Relaxed crystal structures

Co2Zn3Sb4 (P63/mmc), relaxed in r2SCAN+rVV10:
{"group": "P6_3/mmc", "cell": {"a": 4.125, "c": 23.773}, "sites": [["Co", "4f", "1/3", "2/3", 0.5718], ["Zn", "2c", "1/3", "2/3", 0.25], ["Zn", "4e", 0, 0, 0.1115], ["Sb", "4f", "1/3", "2/3", 0.0413], ["Sb", "4f", "1/3", "2/3", 0.6776]]}

Co2Zn3Sb4 (C2/m), relaxed in r2SCAN+rVV10:
{"group": "I2/m", "cell": {"a": 9.006, "b": 8.808, "c": 9.178, "beta": 90.59}, "sites": [["Co", "4e", 0.25, 0.25, 0.25], ["Co", "4f", 0.25, 0.25, 0.75], ["Sb", "8j", -0.0034, 0.3316, 0.1589], ["Sb", "8j", 0.3431, 0.2374, -0.0028], ["Zn", "4i", 0.1979, 0, 0.3448], ["Zn", "4i", 0.8384, 0, 0.2147], ["Zn", "4i", 0.1181, 0, 0.0842]]}

Co2Zn3Sb4 (C2/m), relaxed in r2SCAN+rVV10:
{"group": "C2/m", "cell": {"a": 13.041, "b": 8.939, "c": 23.843, "beta": 93.75}, "sites": [["Co", "4e", 0.25, 0.25, 0], ["Co", "8j", 0.0158, 0.2498, 0.1334], ["Co", "8j", 0.2809, 0.2445, 0.2661], ["Co", "8j", 0.0336, 0.2316, 0.4014], ["Co", "4i", 0.232, 0.5, 0.432], ["Sb", "8j", -0.0781, 0.1602, 0.0436], ["Sb", "4i", 0.5138, 0, 0.0861], ["Sb", "4i", 0.6624, 0, 0.0021], ["Sb", "8j", 0.3513, 0.1665, 0.1747], ["Sb", "8j", 0.181, 0.1668, 0.0917], ["Sb", "8j", 0.4541, 0.1625, 0.3121], ["Sb", "8j", 0.612, 0.1593, 0.2237], ["Sb", "4i", 0.0452, 0, 0.3436], ["Sb", "4i", 0.0035, 0, 0.178], ["Sb", "4i", 0.1896, 0, 0.2569], ["Sb", "4i", -0.1446, 0, 0.2666], ["Zn", "8j", 0.1932, 0.3214, 0.3513], ["Zn", "8j", 0.3533, 0.239, 0.416], ["Zn", "8j", 0.1816, 0.2537, 0.4628], ["Zn", "4i", 0.0389, 0.5, 0.4281], ["Zn", "4i", 0.4129, 0.5, 0.4247], ["Zn", "4i", 0.2807, 0, 0.3609], ["Zn", "4i", 0.0963, 0, 0.4618], ["Zn", "4i", 0.304, 0, 0.4681], ["Zn", "4h", 0, 0.2578, 0.5]]}

Co2Zn3Sb4 (P21/c), relaxed in r2SCAN+rVV10:
{"group": "P2_1/c", "cell": {"a": 31.538, "b": 6.404, "c": 6.513, "beta": 90.43}, "sites": [["Co", "4e", 0.0421, 0, 0.6163], ["Co", "4e", 0.14, -0.0001, 0.9376], ["Co", "4e", 0.2247, -0.0005, 0.1749], ["Co", "4e", 0.322, -0.0021, 0.5037], ["Sb", "4e", 0.0277, 0.6433, 0.7665], ["Sb", "4e", 0.0641, 0.36, 0.4744], ["Sb", "4e", 0.1548, 0.3566, 0.7878], ["Sb", "4e", 0.118, 0.6402, 0.0798], ["Sb", "4e", 0.2102, 0.6428, 0.3249], ["Sb", "4e", 0.2464, 0.3586, 1.0323], ["Sb", "4e", 0.3371, 0.3562, 0.3584], ["Sb", "4e", 0.3017, 0.6467, 0.6521], ["Zn", "4e", 0.3892, 1.0047, 0.2844], ["Zn", "4e", 0.3916, 0.8602, 0.6374], ["Zn", "4e", 0.4211, 0.362, 0.4162], ["Zn", "4e", 0.4566, 0.7178, 0.3837], ["Zn", "4e", 0.4695, 0.0612, 0.1994], ["Zn", "4e", 0.4663, 0.062, 0.5926]]}

Co2Zn3Sb4 (P-1), relaxed in r2SCAN+rVV10:
{"group": "P-1", "cell": {"a": 31.405, "b": 6.413, "c": 6.498, "alpha": 90.01, "beta": 88.67, "gamma": 86.43}, "sites": [["Co", "2i", 0.0424, 0.987, 0.6105], ["Co", "2i", 0.0423, 0.487, 0.1105], ["Co", "2i", 0.141, 0.9568, 0.9175], ["Co", "2i", 0.1411, 0.4567, 0.4174], ["Co", "2i", 0.2271, 0.9292, 0.1451], ["Co", "2i", 0.2268, 0.4319, 0.645], ["Co", "2i", 0.324, 0.9022, 0.4517], ["Co", "2i", 0.3249, 0.3972, 0.9496], ["Sb", "2i", 0.0279, 0.6347, 0.7623], ["Sb", "2i", 0.0278, 0.8482, 0.2625], ["Sb", "2i", 0.0646, 0.3401, 0.465], ["Sb", "2i", 0.0646, 0.1203, 0.9651], ["Sb", "2i", 0.1559, 0.3094, 0.7661], ["Sb", "2i", 0.156, 0.0951, 0.2657], ["Sb", "2i", 0.1188, 0.6036, 0.063], ["Sb", "2i", 0.1189, 0.8236, 0.5628], ["Sb", "2i", 0.2115, 0.5784, 0.2965], ["Sb", "2i", 0.2115, 0.7923, 0.7967], ["Sb", "2i", 0.2482, 0.2831, 0.9991], ["Sb", "2i", 0.248, 0.0656, 0.4992], ["Sb", "2i", 0.3387, 0.2518, 0.3081], ["Sb", "2i", 0.3373, 0.0401, 0.8064], ["Sb", "2i", 0.3033, 0.5558, 0.6036], ["Sb", "2i", 0.3037, 0.7554, 0.103], ["Zn", "2i", 0.3887, 0.8593, 0.21], ["Zn", "2i", 0.399, 0.8363, 0.5934], ["Zn", "2i", 0.3903, 0.4451, 0.7035], ["Zn", "2i", 0.3979, 0.4251, 0.0848], ["Zn", "2i", 0.4305, 0.1898, 0.4251], ["Zn", "2i", 0.4328, 0.0972, 0.8453], ["Zn", "2i", 0.4391, 0.7047, 0.919], ["Zn", "2i", 0.4405, 0.579, 0.3629], ["Zn", "2i", 0.4777, 0.4108, 0.6856], ["Zn", "2i", 0.4787, 0.3306, 0.0826], ["Zn", "2i", 0.4756, 0.9324, 0.1776], ["Zn", "2i", 0.4811, 0.8425, 0.5787]]}

Co2Zn3Sb4 (P-1), relaxed in r2SCAN+rVV10:
{"group": "P-1", "cell": {"a": 6.507, "b": 31.041, "c": 6.521, "alpha": 85.78, "beta": 117.97, "gamma": 95.57}, "sites": [["Co", "2i", 0.2696, 0, 0.2803], ["Co", "2i", 0.3091, 0.1029, 0.7629], ["Co", "2i", 0.7681, 0.1027, 0.2007], ["Co", "2i", 0.3468, 0.206, 0.248], ["Co", "2i", 0.8074, 0.2052, 0.6792], ["Co", "2i", 0.3916, 0.3077, 0.7385], ["Co", "2i", 0.8274, 0.3054, 0.1391], ["Sb", "2i", 0.36, 0.0294, 0.6609], ["Sb", "2i", 0.8634, 0.0286, 0.1275], ["Sb", "2i", 0.3758, 0.0736, 0.1532], ["Sb", "2i", 0.8813, 0.074, 0.619], ["Sb", "2i", 0.1962, 0.1316, 0.3451], ["Sb", "2i", 0.7016, 0.1319, 0.8096], ["Sb", "2i", 0.7147, 0.1761, 0.3], ["Sb", "2i", 0.2143, 0.1769, 0.8396], ["Sb", "2i", 0.4397, 0.2347, 0.6298], ["Sb", "2i", 0.9381, 0.2332, 0.0849], ["Sb", "2i", 0.4466, 0.2806, 0.1217], ["Sb", "2i", 0.9591, 0.2794, 0.5666], ["Sb", "2i", 0.2451, 0.3359, 0.3209], ["Sb", "2i", 0.7702, 0.336, 0.7537], ["Zn", "2i", 0.21, 0.3771, 0.7319], ["Zn", "2i", 0.6317, 0.3764, 0.0404], ["Zn", "2i", 0.3542, 0.4169, 0.1273], ["Zn", "2i", 0.4706, 0.4421, 0.6984], ["Zn", "2i", 0.7635, 0.4016, 0.4545], ["Zn", "2i", -0.1058, 0.4298, 0.8841], ["Zn", "2i", 0.0642, 0.4112, 0.3154], ["Zn", "1e", 0.5, 0.5, 0], ["Zn", "2i", 0.6352, 0.477, 0.4289], ["Zn", "2i", 0.8149, 0.5136, 0.8332], ["Zn", "2i", 0.9146, 0.5333, 0.3562]]}

Co2Zn3Sb4 (P21), relaxed in r2SCAN+rVV10:
{"group": "P2_1", "cell": {"a": 32.452, "b": 6.392, "c": 6.526, "beta": 98.44}, "sites": [["Co", "2a", 0.0571, 0, 0.6807], ["Co", "2a", 0.0583, 0.5131, 0.1801], ["Co", "2a", 0.143, 0.0073, 0.9775], ["Co", "2a", 0.1377, 0.5043, 0.4698], ["Co", "2a", 0.2279, 0.0036, 0.3122], ["Co", "2a", 0.2364, 0.5061, 0.8308], ["Co", "2a", 0.3287, 0.0144, 0.6791], ["Co", "2a", 0.3186, 0.5039, 0.1722], ["Sb", "2a", 0.0363, 0.6483, 0.8178], ["Sb", "2a", 0.0367, 0.8655, 0.3146], ["Sb", "2a", 0.0675, 0.3624, 0.5364], ["Sb", "2a", 0.0696, 0.1499, 0.0365], ["Sb", "2a", 0.1621, 0.3678, 0.836], ["Sb", "2a", 0.1574, 0.1503, 0.3457], ["Sb", "2a", 0.1269, 0.6483, 0.1102], ["Sb", "2a", 0.1258, 0.8584, 0.6146], ["Sb", "2a", 0.2125, 0.6425, 0.4615], ["Sb", "2a", 0.2157, 0.8638, 0.9469], ["Sb", "2a", 0.2478, 0.3585, 0.1923], ["Sb", "2a", 0.253, 0.1458, 0.6801], ["Sb", "2a", 0.3395, 0.3747, 0.537], ["Sb", "2a", 0.3407, 0.1574, 1.0485], ["Sb", "2a", 0.308, 0.6593, 0.8152], ["Sb", "2a", 0.3017, 0.8636, 0.3114], ["Zn", "2a", 0.468, 0.2905, 0.0735], ["Zn", "2a", 0.4984, 0.4379, 0.7498], ["Zn", "2a", 0.4711, 0.5722, 0.3507], ["Zn", "2a", 0.4554, 0.196, 0.4644], ["Zn", "2a", 0.4648, 0.8405, 0.6368], ["Zn", "2a", 0.4206, -0.0014, 0.1384], ["Zn", "2a", 0.4573, 0.6753, 0.9846], ["Zn", "2a", 0.4116, 0.1792, 0.7783], ["Zn", "2a", 0.3915, 0.5995, 0.1771], ["Zn", "2a", 0.4176, 0.5224, 0.5855], ["Zn", "2a", 0.3865, -0.0551, 0.4548], ["Zn", "2a", 0.3888, 0.7939, 0.8131]]}

Co2Zn3Sb4 (P21), relaxed in r2SCAN+rVV10:
{"group": "P2_1", "cell": {"a": 31.651, "b": 6.378, "c": 6.512, "beta": 91.53}, "sites": [["Co", "2a", 0.0419, 0.0003, 0.3701], ["Co", "2a", 0.042, 0.5002, 0.8699], ["Co", "2a", 0.14, 0.0003, 0.702], ["Co", "2a", 0.1395, 0.5, 0.2021], ["Co", "2a", 0.2235, -0.0013, 0.9451], ["Co", "2a", 0.2245, 0.5018, 0.4446], ["Co", "2a", 0.3248, 0.0053, 0.2818], ["Co", "2a", 0.3197, 0.4999, 0.7883], ["Sb", "2a", 0.0276, 0.6434, 0.5189], ["Sb", "2a", 0.0276, 0.8571, 0.019], ["Sb", "2a", 0.0639, 0.3602, 0.2301], ["Sb", "2a", 0.0641, 0.1401, 0.7299], ["Sb", "2a", 0.1547, 0.3574, 0.5531], ["Sb", "2a", 0.1543, 0.1432, 0.0542], ["Sb", "2a", 0.1178, 0.6401, 0.8419], ["Sb", "2a", 0.1176, 0.8599, 0.3425], ["Sb", "2a", 0.2093, 0.6415, 0.0937], ["Sb", "2a", 0.2097, 0.8588, 0.5921], ["Sb", "2a", 0.2451, 0.3568, 0.8048], ["Sb", "2a", 0.2473, 0.1414, 0.3034], ["Sb", "2a", 0.3367, 0.3666, 0.1397], ["Sb", "2a", 0.3388, 0.1536, 0.6434], ["Sb", "2a", 0.3012, 0.6465, 0.4349], ["Sb", "2a", 0.2989, 0.8566, 0.9253], ["Zn", "2a", 0.4671, 0.2846, 0.5904], ["Zn", "2a", 0.4987, 0.4346, 0.2516], ["Zn", "2a", 0.472, 0.565, 0.8713], ["Zn", "2a", 0.4538, 0.1903, 0.9907], ["Zn", "2a", 0.4633, 0.8354, 0.1596], ["Zn", "2a", 0.4192, 0.9912, 0.6848], ["Zn", "2a", 0.4569, 0.6711, 0.5116], ["Zn", "2a", 0.4087, 0.1677, 0.3293], ["Zn", "2a", 0.3925, 0.5864, 0.7429], ["Zn", "2a", 0.4161, 0.5147, 0.1378], ["Zn", "2a", 0.384, 0.9253, 0.0222], ["Zn", "2a", 0.3846, 0.7786, 0.3849]]}

Co2Zn3Sb4 (C2/c), relaxed in r2SCAN+rVV10:
{"group": "C2/c", "cell": {"a": 23.617, "b": 8.141, "c": 7.175, "beta": 101.25}, "sites": [["Co", "4e", 0, 0.124, 0.25], ["Co", "4e", 0, 0.624, 0.25], ["Co", "8f", 0.2166, 0.3681, 0.8958], ["Zn", "8f", 0.1093, 0.3807, 0.8211], ["Zn", "8f", 0.1136, 0.1327, 0.3258], ["Zn", "8f", 0.2487, 0.3758, 0.2557], ["Sb", "8f", 0.0452, 0.1247, 0.6108], ["Sb", "8f", 0.0448, 0.3738, 0.1095], ["Sb", "8f", 0.1747, 0.1192, 0.033], ["Sb", "8f", 0.1805, 0.374, 0.5392]]}
